Relaxed surfaces of NbRh5Re2 (Pmmn)

Miller indices refer to the conventional cell with roughly a = 4.4 Å, b = 5.5 Å, c = 9.5 Å. A slab's termination, or an adsorbate's site, needn't be the most stable one. Unless it was free, the lattice is the bulk crystal's, which may come from another functional.

A (001) slab (4 Nb, 8 Re and 20 Rh atoms), relaxed in r2SCAN with the first 16 atoms held:
32
Lattice="4.3637 0 0 0 5.4493 0 0 0 32.3797" pbc="T T F"
Rh 3.273 2.744 12.09
Rh 3.273 5.43 12.09
Rh 1.091 4.087 12.93
Nb 1.091 1.362 12.965
Nb 3.273 4.087 14.524
Rh 3.273 1.362 14.56
Rh 1.091 0.02 15.399
Rh 1.091 2.705 15.399
Rh 3.273 0.003 16.981
Rh 3.273 2.722 16.981
Re 1.091 1.362 17.766
Re 1.091 4.087 17.751
Re 3.273 1.362 19.329
Re 3.273 4.087 19.314
Rh 1.091 2.727 20.1
Rh 1.091 5.447 20.1
Rh 3.273 0.004 7.48
Rh 3.273 2.721 7.48
Re 1.091 1.362 8.17
Re 1.091 4.087 8.17
Re 3.273 1.362 9.722
Re 3.273 4.087 9.729
Rh 1.091 0.003 10.492
Rh 1.091 2.721 10.492
Rh 3.273 2.745 21.682
Rh 3.273 5.429 21.682
Rh 1.091 4.087 22.497
Nb 1.091 1.362 22.599
Nb 3.273 4.087 24.054
Rh 3.273 1.362 24.185
Rh 1.091 0.021 24.861
Rh 1.091 2.704 24.861

A (001) slab (4 Nb, 8 Re and 20 Rh atoms), relaxed in r2SCAN:
32
Lattice="4.3637 0 0 0 5.4493 0 0 0 32.4022" pbc="T T F"
Rh 3.273 1.362 7.476
Nb 3.273 4.087 7.544
Rh 1.091 0.03 8.271
Rh 1.091 2.695 8.271
Rh 3.273 0.007 9.851
Rh 3.273 2.717 9.851
Re 1.091 4.087 10.567
Re 1.091 1.362 10.652
Re 3.273 1.362 12.23
Re 3.273 4.087 12.169
Rh 1.091 2.729 12.964
Rh 1.091 5.445 12.964
Rh 3.273 2.749 14.547
Rh 3.273 5.425 14.547
Nb 1.091 1.362 15.403
Rh 1.091 4.087 15.394
Rh 3.273 1.362 17.008
Nb 3.273 4.087 17
Rh 1.091 0.024 17.855
Rh 1.091 2.701 17.855
Rh 3.273 0.005 19.438
Rh 3.273 2.72 19.438
Re 1.091 1.362 20.233
Re 1.091 4.087 20.173
Re 3.273 1.362 21.836
Re 3.273 4.087 21.75
Rh 1.091 2.732 22.552
Rh 1.091 5.442 22.552
Rh 3.273 2.754 24.131
Rh 3.273 5.42 24.131
Nb 1.091 1.362 24.858
Rh 1.091 4.087 24.926

A (100) slab (6 Nb, 12 Re and 30 Rh atoms), relaxed in r2SCAN:
48
Lattice="5.4493 0 0 0 9.5906 0 0 0 25.6894" pbc="T T F"
Rh 2.739 1.469 7.431
Rh 5.434 1.469 7.431
Rh 4.087 4.048 7.367
Rh 2.756 6.465 7.396
Rh 5.418 6.465 7.396
Nb 1.362 4.005 7.532
Re 1.362 8.824 7.513
Re 4.087 8.798 7.504
Re 1.362 0.8 9.526
Rh 1.362 5.608 9.525
Nb 4.087 5.561 9.518
Re 4.087 0.789 9.56
Rh 2.739 3.139 9.569
Rh 5.435 3.139 9.569
Rh 0.006 8.03 9.58
Rh 2.719 8.03 9.58
Rh 0.019 6.443 11.741
Rh 2.706 6.443 11.741
Rh 2.727 1.558 11.759
Rh 5.447 1.558 11.759
Nb 1.362 4.022 11.77
Rh 4.087 3.982 11.752
Re 1.362 8.812 11.788
Re 4.087 8.804 11.772
Re 1.362 0.787 13.917
Re 4.087 0.779 13.901
Rh 2.744 3.148 13.948
Rh 5.43 3.148 13.948
Rh 1.362 5.609 13.937
Nb 4.087 5.569 13.919
Rh 0.002 8.033 13.931
Rh 2.722 8.033 13.931
Rh 2.731 1.561 16.109
Rh 5.443 1.561 16.109
Rh 0.015 6.451 16.12
Rh 2.71 6.451 16.12
Re 1.362 8.802 16.129
Nb 1.362 4.029 16.172
Rh 4.087 3.982 16.164
Re 4.087 8.791 16.164
Re 1.362 0.792 18.186
Re 4.087 0.766 18.176
Nb 4.087 5.586 18.157
Rh 0.031 3.125 18.293
Rh 2.693 3.125 18.293
Rh 1.362 5.542 18.322
Rh 0.015 8.122 18.259
Rh 2.71 8.122 18.259

A (011) slab (6 Nb, 12 Re and 30 Rh atoms), relaxed in r2SCAN:
48
Lattice="4.3637 0 0 0 11.0306 0 0 0 27.4574" pbc="T T F"
Rh 1.091 4.031 7.468
Rh 1.091 6.88 7.461
Rh 1.091 9.703 7.505
Re 1.091 1.34 7.596
Rh 3.273 8.285 8.126
Rh 3.273 2.645 8.197
Nb 3.273 5.477 8.248
Re 3.273 10.999 8.275
Re 1.091 2.716 9.742
Nb 1.091 8.204 9.722
Rh 1.091 5.418 9.833
Rh 1.091 11.026 9.823
Re 3.273 1.35 10.547
Rh 3.273 6.836 10.544
Rh 3.273 4.044 10.59
Rh 3.273 9.642 10.565
Rh 1.091 1.352 12.137
Re 1.091 4.052 12.183
Rh 1.091 6.772 12.151
Rh 1.091 9.577 12.154
Rh 3.273 5.41 12.937
Rh 3.273 10.988 12.882
Re 3.273 2.689 12.97
Nb 3.273 8.201 12.953
Rh 1.091 2.666 14.521
Re 1.091 5.387 14.487
Nb 1.091 10.906 14.504
Rh 1.091 8.119 14.576
Rh 3.273 1.304 15.306
Re 3.273 4.024 15.275
Rh 3.273 6.724 15.32
Rh 3.273 9.53 15.303
Rh 1.091 1.241 16.913
Rh 1.091 4.032 16.868
Re 1.091 6.726 16.91
Rh 1.091 9.464 16.892
Rh 3.273 2.658 17.624
Rh 3.273 8.081 17.635
Re 3.273 5.361 17.716
Nb 3.273 10.903 17.735
Nb 1.091 2.599 19.21
Re 1.091 8.108 19.182
Rh 1.091 5.432 19.26
Rh 1.091 10.822 19.331
Re 3.273 6.737 19.861
Rh 3.273 1.196 19.997
Rh 3.273 4.045 19.989
Rh 3.273 9.403 19.952

A (101) slab (6 Nb, 12 Re and 30 Rh atoms), relaxed in r2SCAN:
48
Lattice="5.4493 0 0 0 10.5367 0 0 0 26.0016" pbc="T T F"
Rh 2.73 6.134 7.496
Rh 5.444 6.134 7.496
Rh 4.087 1.479 7.817
Nb 1.362 1.439 7.907
Re 4.087 8.039 8.493
Re 1.362 8.069 8.492
Rh 2.742 3.615 8.718
Rh 5.432 3.615 8.718
Rh 0.007 10.211 9.223
Rh 2.717 10.211 9.223
Re 1.362 5.747 9.678
Re 4.087 5.75 9.678
Nb 4.087 1.932 10.313
Rh 1.362 1.952 10.323
Rh 2.727 7.903 10.695
Rh 5.447 7.903 10.695
Rh 0.006 4.15 11.371
Rh 2.719 4.15 11.371
Rh 4.087 10.11 11.649
Nb 1.362 10.131 11.697
Re 1.362 6.283 12.355
Re 4.087 6.263 12.366
Rh 0.019 1.793 12.692
Rh 2.706 1.793 12.692
Rh 2.743 8.437 13.309
Rh 5.431 8.437 13.309
Re 4.087 3.946 13.647
Re 1.362 3.967 13.636
Nb 4.087 0.099 14.304
Rh 1.362 0.12 14.353
Rh 2.731 6.08 14.631
Rh 5.443 6.08 14.631
Rh 0.003 2.327 15.306
Rh 2.722 2.327 15.306
Nb 1.362 8.298 15.688
Rh 4.087 8.278 15.678
Re 1.362 4.479 16.323
Re 4.087 4.483 16.324
Rh 2.732 0.019 16.778
Rh 5.442 0.019 16.778
Rh 0.017 6.615 17.283
Rh 2.708 6.615 17.283
Re 1.362 2.191 17.509
Re 4.087 2.161 17.51
Nb 4.087 8.79 18.095
Rh 1.362 8.751 18.185
Rh 0.005 4.096 18.505
Rh 2.72 4.096 18.505

A (102) slab (8 Nb, 16 Re and 40 Rh atoms), relaxed in r2SCAN:
64
Lattice="5.4493 0 0 0 12.9672 0 0 0 28.1753" pbc="T T F"
Rh 0.006 3.827 7.549
Rh 2.719 3.827 7.549
Rh 0.011 1.075 8.028
Rh 2.714 1.075 8.028
Rh 1.362 11.902 8.992
Re 4.087 5.331 9.073
Re 1.362 5.386 9.103
Nb 4.087 11.968 9.066
Re 1.362 2.82 9.548
Re 4.087 2.774 9.507
Rh 4.087 9.386 9.528
Nb 1.362 9.374 9.606
Rh 0.005 7.218 10.394
Rh 2.72 7.218 10.394
Rh 0.007 0.794 10.646
Rh 2.718 0.794 10.646
Rh 2.73 4.574 11.141
Rh 5.444 4.574 11.141
Rh 0.017 11.136 11.161
Rh 2.707 11.136 11.161
Nb 4.087 8.997 12.146
Re 1.362 2.535 12.233
Re 4.087 2.505 12.219
Rh 1.362 9.011 12.156
Nb 1.362 6.391 12.749
Rh 4.087 6.381 12.709
Re 1.362 12.881 12.776
Re 4.087 12.869 12.78
Rh 2.741 4.29 13.801
Rh 5.433 4.29 13.801
Rh 0 10.816 13.835
Rh 2.724 10.816 13.835
Rh 0 1.653 14.34
Rh 2.725 1.653 14.34
Rh 0.017 8.179 14.374
Rh 2.708 8.179 14.374
Nb 4.087 6.078 15.426
Re 1.362 12.567 15.395
Re 4.087 12.555 15.4
Rh 1.362 6.088 15.466
Re 4.087 9.934 15.942
Nb 1.362 3.472 16.03
Rh 4.087 3.457 16.02
Re 1.362 9.964 15.956
Rh 2.742 1.333 17.015
Rh 5.432 1.333 17.015
Rh 0.006 7.895 17.034
Rh 2.719 7.895 17.034
Rh 2.732 11.675 17.529
Rh 5.442 11.675 17.529
Rh 2.73 5.251 17.782
Rh 5.444 5.251 17.782
Rh 1.362 3.083 18.647
Nb 4.087 3.095 18.569
Re 4.087 9.649 18.627
Re 1.362 9.694 18.669
Nb 1.362 0.501 19.109
Re 1.362 7.137 19.102
Re 4.087 7.083 19.073
Rh 4.087 0.567 19.183
Rh 2.736 11.394 20.148
Rh 5.438 11.394 20.148
Rh 2.73 8.642 20.627
Rh 5.443 8.642 20.627

A (104) slab (10 Nb, 20 Re and 50 Rh atoms), relaxed in r2SCAN:
80
Lattice="5.4493 0 0 0 19.9162 0 0 0 23.6038" pbc="T T F"
Rh 4.087 4.912 7.415
Rh 0.016 19.581 7.436
Rh 2.709 19.581 7.436
Rh 0.019 9.808 7.543
Rh 2.706 9.808 7.543
Nb 1.362 4.784 7.562
Re 1.362 14.799 7.58
Re 4.087 14.793 7.597
Rh 2.749 2.511 7.725
Rh 5.425 2.511 7.725
Rh 1.362 7.423 7.753
Nb 4.087 7.473 7.833
Rh 2.726 12.536 7.86
Rh 5.448 12.536 7.86
Re 1.362 17.328 7.861
Re 4.087 17.382 7.884
Rh 4.087 0.915 9.44
Nb 1.362 0.976 9.416
Re 4.087 10.911 9.513
Rh 0.015 5.999 9.561
Rh 2.71 5.999 9.561
Re 1.362 10.931 9.551
Rh 0.015 15.886 9.593
Rh 2.71 15.886 9.593
Nb 4.087 3.63 9.755
Rh 2.743 18.536 9.843
Rh 5.431 18.536 9.843
Rh 1.362 3.683 9.855
Rh 0.006 8.653 9.91
Rh 2.718 8.653 9.91
Re 1.362 13.595 9.881
Re 4.087 13.609 9.879
Rh 0.018 2.142 11.595
Rh 2.707 2.142 11.595
Re 4.087 7.102 11.644
Rh 2.728 12.055 11.608
Rh 5.446 12.055 11.608
Re 1.362 7.13 11.654
Rh 4.087 17.047 11.668
Nb 1.362 17.061 11.698
Re 4.087 9.755 11.95
Nb 4.087 19.741 11.906
Rh 1.362 19.755 11.935
Rh 0.003 4.831 11.995
Rh 2.721 4.831 11.995
Re 1.362 9.783 11.96
Rh 2.742 14.744 12.008
Rh 5.432 14.744 12.008
Re 1.362 3.277 13.725
Re 4.087 3.29 13.723
Rh 2.731 8.233 13.693
Rh 5.443 8.233 13.693
Rh 4.087 13.202 13.749
Nb 1.362 13.256 13.849
Rh 0.019 18.266 13.761
Rh 2.706 18.266 13.761
Rh 2.739 1 14.011
Rh 5.435 1 14.011
Rh 2.74 10.886 14.043
Rh 5.434 10.886 14.043
Re 1.362 5.975 14.091
Re 4.087 5.955 14.052
Nb 4.087 15.91 14.188
Rh 1.362 15.971 14.163
Rh 0.001 4.349 15.744
Rh 2.724 4.349 15.744
Re 1.362 19.42 15.72
Re 4.087 19.473 15.743
Nb 1.362 9.412 15.771
Rh 4.087 9.462 15.851
Rh 0.024 14.375 15.878
Rh 2.701 14.375 15.878
Re 1.362 2.092 16.006
Re 4.087 2.086 16.024
Nb 4.087 12.102 16.041
Rh 2.743 7.077 16.061
Rh 5.431 7.077 16.061
Rh 1.362 11.974 16.189
Rh 2.74 17.221 16.168
Rh 5.434 17.221 16.168
